Relaxed surfaces of MgMnNa2F6 (R3)

Miller indices refer to the conventional cell with roughly a = 5.5 Å, c = 13.9 Å. A slab's termination, or an adsorbate's site, needn't be the most stable one. Unless it was free, the lattice is the bulk crystal's, which may come from another functional.

A (01-12) slab (18 F, 3 Mg, 3 Mn and 6 Na atoms, net moment 15 μB), relaxed in r2SCAN+U with the first 10 atoms held:
30
Lattice="5.4967 0 0 0 5.6497 0 0 0 25.0595" pbc="T T F"
F 0.558 0.026 11.348
F 2.178 2.84 11.479
Na 2.748 0.506 11.669
Na 0 3.352 11.683
F 4.305 1.881 12.892
F 3.848 4.614 12.911
Mn 0 0.248 13.411
Mg 2.748 3.046 13.393
F 1.762 1.326 13.709
F 1.091 4.071 13.711
F 3.286 2.602 7.471
F 4.902 5.44 7.572
Na 2.814 0.428 7.738
Na 5.386 3.252 7.739
F 1.044 1.69 8.987
F 1.574 4.605 8.968
Mg 5.467 0.086 9.395
Mn 2.745 2.934 9.408
F 3.844 1.116 9.866
F 4.485 4.026 9.866
F 3.282 3.015 15.329
F 4.903 0.123 15.432
Na 0.027 3.342 15.529
Na 2.693 0.522 15.56
F 1.158 1.832 16.992
F 1.482 4.751 17.012
Mg 5.412 0.311 17.259
Mn 2.804 3.159 17.336
F 3.939 1.486 17.684
F 4.379 4.39 17.758

A (01-12) slab (18 F, 3 Mg, 3 Mn and 6 Na atoms, net moment 15 μB), relaxed in r2SCAN+U with the first 10 atoms held:
30
Lattice="5.4967 0 0 0 5.6497 0 0 0 25.4263" pbc="T T F"
F 1.556 4.856 11.348
F 1.099 1.94 11.368
Mg 0 0.372 11.85
Mn 2.748 3.223 11.868
F 3.839 1.397 12.168
F 4.511 4.301 12.166
F 0.558 0.327 13.743
F 2.178 3.142 13.874
Na 2.748 0.808 14.063
Na 0 3.654 14.078
F 3.852 1.64 7.539
F 4.291 4.383 7.59
Mn 5.42 0.405 7.956
Mg 2.832 3.211 8.047
F 1.257 1.995 8.31
F 1.58 4.728 8.312
Na 2.643 0.645 9.82
Na 0.109 3.484 9.825
F 3.36 2.981 9.886
F 4.903 0.174 9.957
F 4.344 2.281 15.506
F 3.762 4.996 15.531
Mn 0.02 0.562 15.764
Mg 2.678 3.36 15.789
F 1.754 1.622 16.056
F 1.041 4.367 16.062
Na 5.173 3.74 17.627
Na 3.004 0.904 17.667
F 3.069 3.24 17.737
F 5.113 0.39 17.829

A (11-20) slab (24 F, 4 Mg, 4 Mn and 8 Na atoms, net moment 20 μB), relaxed in r2SCAN+U with the first 16 atoms held:
40
Lattice="5.6497 0 0 0.3018 7.8766 0 0 0 25.3564" pbc="T T F"
F 5.816 6.01 10.78
Mg 0.07 0.048 11.35
Na 3.352 2.276 11.35
Mn 0.248 4.004 11.35
Na 3.482 6.2 11.35
F 5.675 1.941 11.908
F 4.071 4.304 12.441
F 1.94 7.443 12.45
F 4.856 7.423 12.907
F 1.326 4.302 13.113
F 2.84 2.072 13.528
Mn 2.922 0.066 14.099
Na 0.506 2.262 14.099
Mg 3.046 3.986 14.099
Na 0.678 6.214 14.099
F 3.001 5.88 14.657
F 4.768 0.242 7.677
F 1.222 4.406 7.84
F 2.649 2.168 8.122
Na 0.308 2.172 8.28
Na 5.843 6.2 8.526
Mn 3.019 0.208 8.638
Mg 2.86 4.029 8.728
F 3.401 5.936 8.838
F 4.596 3.5 9.59
F 1.175 0.293 9.663
F 3.983 0.363 10.445
F 2.024 3.726 10.41
F 1.05 0.364 15.025
F 4.679 3.592 15.04
F 1.824 3.474 15.734
F 4.064 0.156 15.926
F 0.571 6.061 16.619
Mg 0.223 0.191 16.744
Mn 5.697 4.011 16.775
Na 3.033 6.209 16.926
Na 3.126 2.104 17.134
F 5.447 1.997 17.302
F 1.861 0.231 17.694
F 3.948 4.352 17.679

A (10-14) slab (48 F, 8 Mg, 8 Mn and 16 Na atoms, net moment 40 μB), relaxed in r2SCAN+U with the first 32 atoms held:
80
Lattice="7.8824 0 0 0 10.9934 0 0 0 26.111" pbc="T T F"
Na 2.187 0 11.446
Na 2.187 5.497 11.446
Na 6.112 0 11.467
Na 6.112 5.497 11.467
Mg 3.883 2.748 11.818
Mn 7.844 2.748 11.792
Mg 3.883 8.245 11.818
Mn 7.844 8.245 11.792
F 5.774 2.19 11.935
F 5.774 7.687 11.935
F 1.963 3.319 11.951
F 1.963 8.815 11.951
F 3.338 1.192 12.963
F 3.338 6.689 12.963
F 7.295 4.397 13.056
F 7.295 9.894 13.056
F 4.134 3.734 13.549
F 4.134 9.231 13.549
F 0.191 1.658 13.629
F 0.191 7.154 13.629
Na 2.063 2.748 14.29
Na 6.02 2.748 14.269
Na 2.063 8.245 14.29
Na 6.02 8.245 14.269
Mn 3.794 0 14.615
Mg 7.716 0 14.641
Mn 3.794 5.497 14.615
Mg 7.716 5.497 14.641
F 5.796 0.57 14.773
F 1.725 4.939 14.758
F 5.796 6.067 14.773
F 1.725 10.435 14.758
F 7.839 4.397 7.481
Na 1.836 3.238 7.828
F 0.462 1.524 7.929
F 4.196 3.642 7.935
F 4.279 9.238 8.055
Na 6.435 2.854 8.181
F 0.331 7.358 8.189
Na 6.175 8.196 8.628
Na 2.262 8.246 8.677
Mg 0.058 5.594 8.949
F 6.033 0.558 8.976
Mg 0.104 0.144 9.131
F 2.018 5.145 9.106
Mn 4.067 5.283 9.064
F 5.953 6.034 9.085
F 1.933 10.432 9.124
Mn 4.03 10.949 9.061
F 7.393 3.95 10.135
F 7.371 9.484 10.066
F 3.516 1.573 10.233
F 3.549 7.132 10.19
F 0.262 6.463 10.796
F 0.278 0.936 10.859
F 4.246 4.436 10.924
F 4.255 9.917 10.87
F 7.297 9.367 15.654
F 3.322 1.712 15.767
F 7.174 3.981 15.818
F 3.3 7.158 15.77
F 0.239 1.073 16.303
F 4.001 4.352 16.495
F 0.028 6.477 16.569
F 3.948 9.886 16.556
Na 2.055 5.559 17.155
Na 5.624 5.781 17.159
Mn 7.704 2.723 17.288
Mg 3.684 2.649 17.379
Mg 3.719 8.124 17.386
Mn 7.683 8.469 17.424
Na 1.887 10.863 17.389
F 5.667 8.011 17.574
Na 5.536 0.086 17.67
F 5.737 2.492 17.708
F 1.721 3.302 17.687
F 1.857 8.577 17.722
F 3.68 6.47 18.325
F 7.51 10.251 18.336
F 3.51 1.088 18.402

A (02-21) slab (30 F, 5 Mg, 5 Mn and 10 Na atoms, net moment 25 μB), relaxed in r2SCAN+U with the first 20 atoms held:
50
Lattice="5.4967 0 0 -2.7484 9.4819 0 0 0 26.2417" pbc="T T F"
F 1.091 5.491 10.965
F 4.305 3.158 11.129
Mg 2.748 4.426 11.101
F -0.57 7.787 11.792
Na 2.748 8.338 11.765
F 1.762 2.993 12.103
Mn 0 1.888 12.28
F 3.848 0.513 12.358
F 3.306 5.172 12.842
Na 0 5.742 12.934
F 1.091 0.352 13.311
Mg 0 8.769 13.448
F 1.556 7.501 13.476
F -0.57 2.647 14.139
Na 2.748 3.198 14.111
F -0.986 7.336 14.45
Mn 2.748 6.231 14.626
F 1.099 4.856 14.705
F 3.306 0.033 15.189
Na 0 0.603 15.28
F 3.736 4.119 7.316
F 1.215 1.253 7.693
Mn 2.685 2.56 7.712
Na 2.913 6.088 8.065
F 0.721 5.989 8.268
F 4.125 1.421 8.59
F -1.552 8.076 8.689
Mg 0.088 0.161 8.873
Na -0.097 4.087 9.219
F 2.076 3.364 9.491
Mn -0.008 7.063 9.841
F 1.497 8.518 9.787
F 3.857 5.623 10.034
F 0.702 0.789 10.575
Na 2.859 1.345 10.576
Mg 0.044 3.581 15.748
F 3.899 4.759 15.713
F 1.608 2.348 15.869
F 1.91 7.08 16.347
Na -0.212 6.479 16.597
F 4.558 2.175 16.755
Mn 2.842 0.981 17.039
F -1.702 9.331 17.217
F 0.52 4.422 17.457
Na 2.785 4.41 17.676
Mg 2.635 7.985 17.823
F -1.847 6.509 18.312
F 1.189 9.075 18.273
Na 0.316 2.402 18.516
F 2.472 2.336 18.587
